Relaxed structures: Fm-3m Rh(100) on C2/m TaSb2(20-1)

8 cells of Rh(100) on 2 of TaSb2(20-1), with [001] along [010]; the film is strained by −3.2% and −4.7% in the plane and +3.5% along its normal. The learned potential PET-MAD placed the film on the substrate, for up to three pairs of terminations. DFT then relaxed up to 6 Å on each side of the interface, with the rest of the substrate held and the rest of the film rigid, and the same atoms of each slab alone.

The interface (Rh56Sb24Ta12), relaxed in r2SCAN+rVV10:
92
Lattice="3.6719 0 0 0 14.4683 0 0 0 40.32" pbc="T T F"
Sb 3.666 6.506 6.7
Sb 1.83 13.741 6.7
Sb 3.667 2.455 6.949
Sb 1.831 9.689 6.949
Ta 1.83 4.561 7.816
Ta 3.666 11.795 7.816
Ta 3.668 0.157 8.879
Ta 1.832 7.391 8.879
Sb 1.83 2.238 9.425
Sb 3.666 9.472 9.425
Sb 3.669 5.35 9.85
Sb 1.833 12.584 9.85
Sb 1.836 7.207 11.792
Sb 0 14.442 11.792
Sb 1.836 3.079 12.114
Sb 0 10.313 12.114
Ta 0 5.157 12.752
Ta 1.836 12.391 12.752
Ta 1.836 0.802 13.898
Ta 0 8.036 13.898
Sb 0 2.88 14.536
Sb 1.836 10.114 14.536
Sb 1.836 5.986 14.858
Sb 0 13.22 14.858
Sb 3.67 7.794 16.756
Sb 1.833 0.667 16.989
Sb 1.834 11.011 17.206
Sb 3.669 3.618 17.29
Ta 1.834 5.748 17.735
Ta 3.669 13.088 17.827
Ta 1.833 8.662 18.839
Ta 3.668 1.463 19.334
Sb 3.669 6.629 19.697
Sb 3.67 10.759 19.714
Sb 1.832 3.616 19.869
Sb 1.832 13.677 19.954
Rh 1.831 8.594 21.26
Rh 1.831 1.286 21.628
Rh 3.667 3.126 21.775
Rh 1.83 12.028 21.99
Rh 3.667 13.916 21.996
Rh 1.831 5.051 22.058
Rh 3.666 6.923 22.155
Rh 3.666 10.153 22.164
Rh 3.667 1.301 23.848
Rh 1.831 3.087 23.795
Rh 3.666 4.933 23.927
Rh 3.666 12.111 23.929
Rh 1.831 13.953 23.878
Rh 1.831 6.766 23.994
Rh 1.83 10.289 23.993
Rh 3.666 8.531 24.135
Rh 1.831 1.3 25.834
Rh 3.666 3.088 25.83
Rh 1.83 4.878 25.872
Rh 3.666 10.364 25.949
Rh 1.83 12.17 25.889
Rh 3.666 13.971 25.854
Rh 3.666 6.688 25.953
Rh 1.83 8.53 25.964
Rh 3.666 1.295 27.865
Rh 1.83 3.103 27.865
Rh 3.666 4.912 27.865
Rh 1.83 6.72 27.865
Rh 3.666 8.529 27.865
Rh 1.83 10.337 27.865
Rh 3.666 12.146 27.865
Rh 1.83 13.954 27.865
Rh 1.831 1.295 29.82
Rh 3.667 3.103 29.82
Rh 1.831 4.912 29.82
Rh 3.667 6.72 29.82
Rh 1.831 8.529 29.82
Rh 3.667 10.337 29.82
Rh 1.831 12.146 29.82
Rh 3.667 13.954 29.82
Rh 3.668 1.293 31.77
Rh 1.832 3.102 31.77
Rh 3.668 4.91 31.77
Rh 1.832 6.719 31.77
Rh 3.668 8.527 31.77
Rh 1.832 10.336 31.77
Rh 3.668 12.145 31.77
Rh 1.832 13.953 31.77
Rh 1.834 1.294 33.685
Rh 3.67 3.103 33.685
Rh 1.834 4.912 33.685
Rh 3.67 6.72 33.685
Rh 1.834 8.529 33.685
Rh 3.67 10.337 33.685
Rh 1.834 12.146 33.685
Rh 3.67 13.954 33.685

The strained slab of Fm-3m Rh(100) alone (Rh56), relaxed in r2SCAN+rVV10:
56
Lattice="3.6719 0 0 0 14.4683 0 0 0 25.6" pbc="T T F"
Rh 1.831 1.295 6.963
Rh 3.667 3.104 6.963
Rh 1.832 4.912 6.963
Rh 3.667 6.721 6.963
Rh 1.831 8.529 6.963
Rh 3.667 10.338 6.963
Rh 1.831 12.146 6.963
Rh 3.667 13.955 6.963
Rh 3.667 1.295 8.877
Rh 1.831 3.104 8.877
Rh 3.667 4.912 8.877
Rh 1.831 6.721 8.877
Rh 3.667 8.529 8.877
Rh 1.831 10.338 8.877
Rh 3.667 12.146 8.877
Rh 1.831 13.955 8.877
Rh 1.831 1.295 10.834
Rh 3.667 3.104 10.834
Rh 1.831 4.912 10.834
Rh 3.667 6.721 10.834
Rh 1.831 8.529 10.834
Rh 3.667 10.338 10.834
Rh 1.831 12.146 10.834
Rh 3.667 13.955 10.834
Rh 3.666 1.295 12.801
Rh 1.831 3.104 12.801
Rh 3.666 4.912 12.801
Rh 1.831 6.721 12.801
Rh 3.666 8.53 12.801
Rh 1.831 10.338 12.801
Rh 3.666 12.147 12.801
Rh 1.831 13.955 12.801
Rh 1.831 1.295 14.756
Rh 3.667 3.104 14.756
Rh 1.831 4.912 14.756
Rh 3.667 6.721 14.756
Rh 1.831 8.53 14.756
Rh 3.667 10.338 14.756
Rh 1.831 12.146 14.756
Rh 3.667 13.955 14.756
Rh 3.668 1.294 16.706
Rh 1.832 3.103 16.706
Rh 3.668 4.911 16.706
Rh 1.832 6.72 16.706
Rh 3.668 8.528 16.706
Rh 1.832 10.337 16.706
Rh 3.668 12.145 16.706
Rh 1.832 13.954 16.706
Rh 1.834 1.295 18.621
Rh 3.67 3.104 18.621
Rh 1.834 4.912 18.621
Rh 3.67 6.721 18.621
Rh 1.834 8.529 18.621
Rh 3.67 10.338 18.621
Rh 1.834 12.146 18.621
Rh 3.67 13.955 18.621
